Relaxed surfaces of MgCl2 (P-3m1)

Miller indices refer to the conventional cell with roughly a = 3.6 Å, c = 5.9 Å. A slab's termination, or an adsorbate's site, needn't be the most stable one. Unless it was free, the lattice is the bulk crystal's, which may come from another functional.

A (0001) slab (6 Cl and 3 Mg atoms), relaxed in r2SCAN+rVV10:
9
Lattice="3.6224 0 0 -1.8112 3.1371 0 0 0 28.7179" pbc="T T F"
Cl 1.811 1.046 7.16
Mg 0 0 8.529
Cl 0 2.091 9.897
Cl 1.811 1.046 12.99
Mg 0 0 14.359
Cl 0 2.091 15.728
Cl 1.811 1.046 18.821
Mg 0 0 20.188
Cl 0 2.091 21.558
